Relaxed structures: P-31m PbSb2O6(10-11) on Cmcm Ta3N5(001)

2 cells of PbSb2O6(10-11) on 4 of Ta3N5(001), with [11-2-3] along [310]; the film is strained by +3.1% and +2.6% in the plane and −2.5% along its normal. The learned potential PET-MAD placed the film on the substrate, for up to three pairs of terminations. DFT then relaxed up to 6 Å on each side of the interface, with the rest of the substrate held and the rest of the film rigid, and the same atoms of each slab alone.

The interface (100 N, 72 O, 12 Pb, 24 Sb and 60 Ta atoms), relaxed in r2SCAN+rVV10:
268
Lattice="5.811 5.1202 0 -3.874 10.2404 0 0 0 60.48" pbc="T T F"
N 1.934 2.02 7.712
N -0.003 7.14 7.712
N 3.871 7.14 7.712
N 1.934 12.26 7.712
Ta -0.003 1.461 7.977
Ta -1.94 6.581 7.977
Ta 1.934 6.581 7.977
Ta -0.003 11.702 7.977
N 1.935 4.817 8.434
N -0.002 9.937 8.434
N 3.872 9.937 8.434
N 1.935 15.057 8.434
Ta 1.936 3.241 9.537
Ta -0.001 8.361 9.537
Ta 3.873 8.361 9.537
Ta 1.936 13.481 9.537
N -0.001 2.507 9.646
N -1.938 7.627 9.646
N 1.936 7.627 9.646
N -0.001 12.748 9.646
N 1.939 4.658 11.045
N 0.002 9.778 11.045
N 3.876 9.778 11.045
N 1.939 14.898 11.045
N 1.937 1.987 11.448
N -0.001 7.107 11.448
N 3.874 7.107 11.448
N 1.937 12.227 11.448
Ta 0.002 1.381 11.646
Ta -1.935 6.501 11.646
Ta 1.94 6.501 11.646
Ta 0.003 11.621 11.646
Ta 1.937 3.752 12.858
Ta 0 8.872 12.858
Ta 3.874 8.872 12.858
Ta 1.937 13.992 12.858
N 0 3.158 12.998
N -1.937 8.278 12.998
N 1.937 8.278 12.998
N 0 13.398 12.998
N 0 0.482 13.466
N -1.937 5.602 13.466
N 1.937 5.602 13.466
N 0 10.722 13.466
Ta 0 2.016 14.81
N 1.937 2.694 14.81
Ta -1.937 7.137 14.81
Ta 1.937 7.137 14.81
N 0 7.814 14.81
N 3.874 7.814 14.81
Ta 0 12.257 14.81
N 1.937 12.934 14.81
N 0 0.482 16.154
N -1.937 5.602 16.154
N 1.937 5.602 16.154
N 0 10.722 16.154
N 0 3.158 16.621
N -1.937 8.278 16.621
N 1.937 8.278 16.621
N 0 13.398 16.621
Ta 1.937 3.752 16.761
Ta 0 8.872 16.761
Ta 3.874 8.872 16.761
Ta 1.937 13.992 16.761
Ta 0 1.369 17.995
Ta -1.937 6.489 17.995
Ta 1.937 6.489 17.995
Ta 0 11.609 17.995
N 1.937 1.963 18.135
N 0 7.083 18.135
N 3.874 7.083 18.135
N 1.937 12.203 18.135
N 1.937 4.639 18.602
N 0 9.759 18.602
N 3.874 9.759 18.602
N 1.937 14.879 18.602
N 0 2.426 19.946
Ta 1.937 3.104 19.946
N -1.937 7.547 19.946
N 1.937 7.547 19.946
Ta 0 8.224 19.946
Ta 3.874 8.224 19.946
N 0 12.667 19.946
Ta 1.937 13.344 19.946
N 1.937 4.639 21.29
N 0 9.759 21.29
N 3.874 9.759 21.29
N 1.937 14.879 21.29
N 1.937 1.963 21.757
N 0 7.083 21.757
N 3.874 7.083 21.757
N 1.937 12.203 21.757
Ta 0 1.369 21.897
Ta -1.937 6.489 21.897
Ta 1.937 6.489 21.897
Ta 0 11.609 21.897
Ta 1.937 3.752 23.131
Ta 0 8.872 23.131
Ta 3.874 8.872 23.131
Ta 1.937 13.992 23.131
N 0 3.158 23.271
N -1.937 8.278 23.271
N 1.937 8.278 23.271
N 0 13.398 23.271
N 0 0.482 23.738
N -1.937 5.602 23.738
N 1.937 5.602 23.738
N 0 10.722 23.738
Ta 0 2.016 25.082
N 1.937 2.694 25.082
Ta -1.937 7.137 25.082
Ta 1.937 7.137 25.082
N 0 7.814 25.082
N 3.874 7.814 25.082
Ta 0 12.257 25.082
N 1.937 12.934 25.082
N 0 0.482 26.426
N -1.937 5.602 26.426
N 1.937 5.602 26.426
N 0 10.722 26.426
N 0 3.158 26.893
N -1.937 8.278 26.893
N 1.937 8.278 26.893
N 0 13.398 26.893
Ta 1.937 3.752 27.033
Ta 0 8.872 27.033
Ta 3.874 8.872 27.033
Ta 1.937 13.992 27.033
Ta 0.006 1.362 28.245
Ta 1.985 6.487 28.232
Ta -1.976 6.558 28.228
Ta -0.039 11.649 28.304
N 1.923 1.957 28.401
N 3.872 7.096 28.361
N 1.935 12.186 28.38
N 0.02 7.111 28.453
N 1.969 4.655 28.832
N 3.87 9.801 28.859
N 1.92 14.868 28.855
N -0.021 9.778 28.976
N -0.07 2.512 30.182
N -1.936 7.435 30.235
Ta -0.043 8.195 30.222
Ta 3.907 8.45 30.211
N 0.008 12.724 30.229
N 2.019 7.555 30.264
Ta 1.92 13.347 30.333
Ta 1.949 3.263 30.361
N 1.782 4.665 31.632
N 2.16 14.732 31.57
Ta 0.098 1.197 31.742
N 1.954 1.747 31.711
N 3.914 9.556 31.752
Ta 2.003 6.515 31.935
N -0.177 9.553 31.917
Ta -2.035 6.281 31.986
N -0.015 6.959 31.977
N 1.877 11.939 32.015
Ta -0.086 11.465 32.12
N 3.939 6.536 32.408
O 1.769 8.03 33.461
Sb -0.313 8.305 33.594
O 0.398 1.476 33.7
O -1.629 6.799 33.846
O 4.151 4.074 33.992
O -0.443 11.499 34.019
Sb 4.328 5.909 34.373
O -1.907 9.276 34.427
Pb 0.181 4.336 34.648
Pb 1.759 12.866 34.806
O 4.301 7.877 34.952
Sb -2.168 11.084 35.054
O 2.528 6.092 35.251
Sb 2.363 8.082 35.368
O 0.369 8.205 35.514
O 2.645 10.04 35.604
O 1.656 2.75 35.666
O -0.13 0.357 35.833
O -0.566 4.969 36.86
O -1.453 10.86 36.882
O 0.459 12.91 36.93
O 2.794 8.125 37.319
Sb 2.411 2.54 37.49
Sb 3.275 10.076 37.477
O 3.179 12.074 37.681
O 2.261 4.495 37.816
Pb 4.331 6.069 38.035
Pb -0.466 8.682 37.971
O 0.587 2.625 38.343
O 1.458 10.314 38.352
Sb 0.409 4.616 38.582
Sb 1.378 12.296 38.582
O 0.698 6.564 38.989
O 1.667 14.244 38.989
O -1.527 4.55 39.16
O -0.558 12.23 39.16
O 3.307 6.52 40.293
O -1.535 9.08 40.293
O 1.084 4.505 40.46
O 2.053 12.185 40.46
Sb 1.37 6.453 40.87
Sb 2.339 14.133 40.87
O 0.278 0.761 41.116
O 1.247 8.441 41.116
Pb 2.336 2.414 41.427
Pb 3.305 10.094 41.427
O 4.396 4.067 41.736
O -0.447 6.627 41.736
Sb 4.272 6.057 41.984
Sb -0.571 8.617 41.984
O 4.561 8.005 42.391
O -0.282 10.565 42.391
O 2.336 5.991 42.562
O -2.507 8.551 42.562
O 1.359 2.841 43.695
O 2.327 10.521 43.695
O 4.947 5.946 43.862
O 0.104 8.506 43.862
Sb -0.578 2.774 44.271
Sb 0.39 10.454 44.271
O -0.702 4.762 44.518
O 0.267 12.442 44.518
Pb 1.356 6.415 44.829
Pb 2.325 14.096 44.829
O 3.416 8.068 45.138
O -1.427 10.628 45.138
Sb 2.323 2.378 45.386
Sb 3.292 10.058 45.386
O 2.613 4.326 45.793
O -2.23 6.886 45.793
O 0.387 2.312 45.964
O 1.356 9.993 45.964
O 0.379 6.842 47.097
O 1.347 14.523 47.097
O 3.967 9.947 47.264
O -0.876 12.508 47.264
Sb 3.285 4.215 47.673
Sb -1.558 6.775 47.673
O 3.161 6.203 47.92
O -1.681 8.764 47.92
Pb -0.612 2.681 48.175
Pb 0.357 10.361 48.175
O 1.461 4.395 48.522
O 2.429 12.075 48.522
Sb 1.342 6.372 48.807
Sb 2.311 14.052 48.807
O 0.591 0.639 49.221
O 1.56 8.32 49.221
O 4.222 3.746 49.4
O -0.62 6.306 49.4
O 4.167 8.28 50.318
O -0.676 10.84 50.318
O 1.958 6.26 50.692
O -2.884 8.82 50.692
Sb 2.278 8.191 51.105
Sb -2.565 10.751 51.105
O 1.273 2.532 51.254
O 2.242 10.212 51.254
Pb 3.412 3.845 51.656
Pb -1.431 6.405 51.656
Sb -0.624 2.82 51.956
O 5.356 5.954 52.015
O 0.514 8.514 52.015
Sb 0.344 10.501 51.956
O -0.251 4.572 52.525
O 0.717 12.253 52.525
O 3.346 7.8 52.71
O -1.497 10.361 52.71

The strained slab of P-31m PbSb2O6(10-11) alone (72 O, 12 Pb and 24 Sb atoms), relaxed in r2SCAN+rVV10:
108
Lattice="5.811 5.1202 0 -3.874 10.2404 0 0 0 33.6" pbc="T T F"
O 0.349 0.974 7.243
O 1.318 8.654 7.243
O 3.963 4.211 7.438
O -0.88 6.771 7.438
O 4.151 7.947 7.93
O -0.692 10.507 7.929
Sb 4.325 5.964 7.995
Sb -0.517 8.525 7.995
Pb 0.283 4.941 8.282
Pb 1.252 12.621 8.282
O 2.429 6.25 8.696
O -2.413 8.81 8.695
Sb 2.39 8.267 8.842
Sb -2.453 10.827 8.842
O 1.75 2.515 9.241
O 2.719 10.195 9.241
O 5.339 5.626 9.63
O 0.497 8.186 9.63
O -0.529 5.047 10.537
O 0.44 12.727 10.536
O 3.105 8.147 10.72
O -1.737 10.708 10.72
Sb 2.353 2.416 11.124
Sb 3.321 10.096 11.125
O 2.23 4.392 11.407
O -2.612 6.952 11.408
Pb 4.301 6.101 11.766
Pb -0.541 8.661 11.766
O 0.534 2.584 11.999
O 1.502 10.264 12
Sb 0.407 4.572 12.254
Sb 1.376 12.252 12.254
O 0.696 6.52 12.662
O 1.665 14.2 12.662
O -1.529 4.506 12.833
O -0.56 12.186 12.833
O 3.305 6.476 13.966
O -1.537 9.036 13.966
O 1.082 4.461 14.133
O 2.051 12.141 14.133
Sb 1.368 6.408 14.542
Sb 2.337 14.089 14.542
O 0.276 0.717 14.789
O 1.245 8.397 14.789
Pb 2.334 2.37 15.099
Pb 3.303 10.05 15.099
O 4.394 4.023 15.408
O -0.449 6.583 15.408
Sb 4.27 6.013 15.656
Sb -0.573 8.573 15.656
O 4.559 7.961 16.064
O -0.283 10.521 16.064
O 2.334 5.947 16.235
O -2.509 8.507 16.235
O 1.357 2.797 17.367
O 2.325 10.477 17.367
O 4.945 5.902 17.535
O 0.102 8.462 17.535
Sb -0.58 2.729 17.944
Sb 0.388 10.41 17.944
O -0.704 4.718 18.19
O 0.265 12.398 18.19
Pb 1.354 6.371 18.501
Pb 2.323 14.052 18.501
O 3.414 8.024 18.81
O -1.429 10.584 18.81
Sb 2.321 2.334 19.058
Sb 3.29 10.014 19.058
O 2.611 4.282 19.465
O -2.232 6.842 19.465
O 0.385 2.268 19.637
O 1.354 9.949 19.637
O 0.377 6.798 20.769
O 1.345 14.479 20.769
O 3.965 9.903 20.936
O -0.878 12.463 20.936
Sb 3.283 4.171 21.346
Sb -1.56 6.731 21.346
O 3.159 6.159 21.592
O -1.684 8.719 21.592
Pb -0.614 2.637 21.848
Pb 0.355 10.317 21.848
O 1.459 4.351 22.194
O 2.427 12.031 22.194
Sb 1.34 6.328 22.48
Sb 2.309 14.008 22.48
O 0.589 0.595 22.893
O 1.558 8.275 22.893
O -0.622 6.262 23.072
O 0.346 13.942 23.072
O 4.165 8.236 23.99
O -0.678 10.796 23.99
O 1.956 6.216 24.364
O -2.886 8.776 24.364
Sb 2.276 8.146 24.777
Sb -2.567 10.707 24.777
O 1.271 2.488 24.926
O 2.239 10.168 24.926
Pb 3.41 3.801 25.329
Pb -1.433 6.361 25.329
Sb -0.626 2.776 25.628
Sb 0.342 10.457 25.628
O 5.354 5.909 25.687
O 0.512 8.47 25.687
O -0.253 4.528 26.197
O 0.715 12.209 26.197
O 3.344 7.756 26.382
O -1.499 10.316 26.382
